Relaxed structures from a DFT study of these cases:
- bulk wurtzite AlN; stress-free
- bulk rock-salt VN; stress-free
- a shorted capacitor of wurtzite AlN (0001) between N-ended VN(111) electrodes; 8 cation planes thick, rock-salt VN strained to fit the film, abrupt single-domain model

They can include metastable forms, forms that only their symmetry keeps from distorting, and reference structures, such as a clean host or a free molecule. Many lattices were held, and may come from another functional. Learned potentials proposed many of the starting structures, and made any amorphous part.

A periodic stack of film and electrode (56 Al, 101 N and 36 V atoms), relaxed in r2SCAN+rVV10 with its third lattice vector free:
193
Lattice="-1.5503 8.0558 0 -7.7517 2.6853 0 -1.9724 1.1703 32.3862" pbc="T T T"
Al -7.724 8.074 0.034
Al -4.628 2.699 0.09
N -1.534 2.636 1.783
N -3.058 5.312 1.822
N -6.143 5.351 1.767
N -4.626 8.022 1.82
N -9.235 10.694 1.811
N -4.598 2.673 1.922
N -7.715 8.009 1.883
Al -1.488 0.844 2.397
Al -6.185 3.562 2.438
Al -7.718 6.199 2.408
Al -4.605 6.224 2.419
Al -1.522 6.247 2.44
Al -3.03 3.549 2.465
Al -6.156 8.912 2.465
N -1.507 0.855 4.304
N -3.046 3.544 4.346
N -6.16 3.555 4.329
N -7.709 6.214 4.306
N -4.608 6.227 4.314
N -1.512 6.228 4.331
N -6.159 8.911 4.342
Al -1.501 2.638 4.922
Al -4.608 2.653 4.919
Al -6.157 5.338 4.923
Al -3.059 5.336 4.926
Al -7.714 8.008 4.912
Al -4.602 8.017 4.916
Al -9.26 10.706 4.914
N -4.609 2.649 6.809
N -1.503 2.644 6.811
N -6.157 5.337 6.811
N -3.059 5.335 6.814
N -7.71 8.013 6.805
N -4.604 8.018 6.807
N -9.258 10.705 6.807
Al -1.505 0.856 7.406
Al -6.158 3.544 7.402
Al -3.057 3.541 7.401
Al -7.707 6.227 7.408
Al -4.607 6.23 7.408
Al -9.257 8.914 7.401
Al -6.159 8.912 7.397
N -1.505 0.858 9.296
N -6.156 3.544 9.292
N -3.056 3.543 9.292
N -7.707 6.229 9.298
N -4.607 6.229 9.297
N -9.256 8.914 9.293
N -6.156 8.915 9.289
Al -4.606 2.648 9.887
Al -1.507 2.649 9.889
Al -6.157 5.331 9.891
Al -3.055 5.333 9.886
Al -7.704 8.021 9.888
Al -4.608 8.02 9.888
Al -9.255 10.705 9.888
N -4.605 2.649 11.78
N -1.509 2.652 11.781
N -6.156 5.329 11.782
N -3.055 5.333 11.777
N -7.701 8.023 11.78
N -4.607 8.022 11.779
N -9.254 10.707 11.778
Al -1.504 0.859 12.37
Al -6.153 3.539 12.384
Al -3.06 3.545 12.382
Al -7.707 6.231 12.368
Al -4.605 6.231 12.369
Al -9.256 8.916 12.369
Al -6.153 8.919 12.385
N -1.503 0.861 14.257
N -6.152 3.536 14.282
N -3.064 3.549 14.28
N -7.705 6.233 14.256
N -4.604 6.232 14.256
N -9.255 8.918 14.256
N -6.148 8.923 14.283
Al -1.506 2.649 14.848
Al -6.152 5.336 14.846
Al -4.603 2.651 14.901
Al -3.053 5.348 14.863
Al -7.708 8.026 14.852
Al -4.595 8.016 14.865
Al -9.265 10.703 14.867
N -1.501 2.657 16.73
N -6.159 5.334 16.727
N -3.043 5.365 16.746
N -7.703 8.019 16.736
N -4.601 2.651 16.844
N -4.585 7.998 16.751
N -9.282 10.705 16.752
Al -7.703 6.232 17.285
Al -1.53 0.865 17.414
Al -6.221 3.563 17.379
Al -2.999 3.602 17.388
Al -4.594 6.2 17.399
Al -6.134 8.849 17.385
Al -9.242 8.943 17.422
N -3.01 7.142 19.128
N -1.979 1.688 19.179
N -7.04 3.611 19.182
N -2.49 4.345 19.163
N -5.015 5.401 19.179
N -7.67 6.235 19.188
N -5.695 8.103 19.177
N -8.246 8.974 19.18
N -4.552 2.686 19.342
V -4.049 4.182 20.301
V -6.619 5.075 20.322
V -9.21 5.917 20.312
V -4.563 6.882 20.279
V -7.178 7.727 20.318
V -9.764 8.609 20.274
V -5.067 9.513 20.309
V -7.682 10.395 20.31
V -10.209 11.296 20.287
N -1.987 1.775 21.637
N -2.468 4.45 21.635
N -5.084 5.374 21.646
N -3.016 7.111 21.619
N -5.585 8.035 21.64
N -4.581 2.631 21.699
N -7.126 3.563 21.654
N -7.672 6.215 21.653
N -8.219 8.936 21.653
V -3.118 3.093 22.896
V -5.428 3.881 22.906
V -8.253 4.587 22.908
V -3.575 5.478 22.898
V -6.221 6.671 22.905
V -8.53 7.46 22.91
V -3.873 8.356 22.881
V -6.694 9.058 22.907
V -9.336 10.245 22.908
N -6.643 5.037 24.078
N -9.227 5.945 24.114
N -4.545 6.832 24.074
N -9.725 8.617 24.11
N -5.084 9.53 24.062
N -7.675 10.411 24.127
N -4.043 4.151 24.303
N -7.159 7.729 24.301
N -10.26 11.303 24.305
V -2.066 1.811 25.409
V -4.587 2.54 25.449
V -5.175 5.425 25.402
V -7.704 6.102 25.422
V -5.511 8.061 25.352
V -7.014 3.603 25.474
V -2.394 4.487 25.477
V -3.036 7.021 25.465
V -8.29 9.029 25.489
N -5.637 3.868 26.602
N -8.187 4.765 26.612
N -3.565 5.648 26.615
N -6.097 6.536 26.569
N -8.725 7.41 26.615
N -4.04 8.329 26.601
N -6.607 9.218 26.608
N -9.17 10.105 26.636
N -3.042 2.932 26.669
V -7.112 7.652 27.551
V -4.175 4.181 27.665
V -10.143 11.261 27.718
V -4.434 6.906 28.002
V -9.255 5.914 28.11
V -5.309 9.611 28.212
N -5.664 7.985 28.84
N -2.022 1.763 28.884
N -10.635 9.893 28.939
N -4.831 2.599 28.992
N -2.532 4.369 28.958
N -7.705 6.426 28.964
N -4.882 5.402 29.14
N -7.154 3.721 29.223
V -6.612 5.321 29.779
V -3.086 5.716 29.893
V -7.977 10.476 30.284
N -8.652 8.799 30.413
N -5.169 2.9 31.695
N -9.7 5.596 31.744
N -6.577 5.586 31.659
N -3.448 5.606 31.74
N -8.155 8.336 31.697
N -5.001 8.274 31.781
N -9.54 10.964 31.794
Al -11.206 11.872 32.15
Al -3.475 3.74 32.225
Al -8.209 6.465 32.221
Al -5.021 6.558 32.295
Al -6.477 9.148 32.316
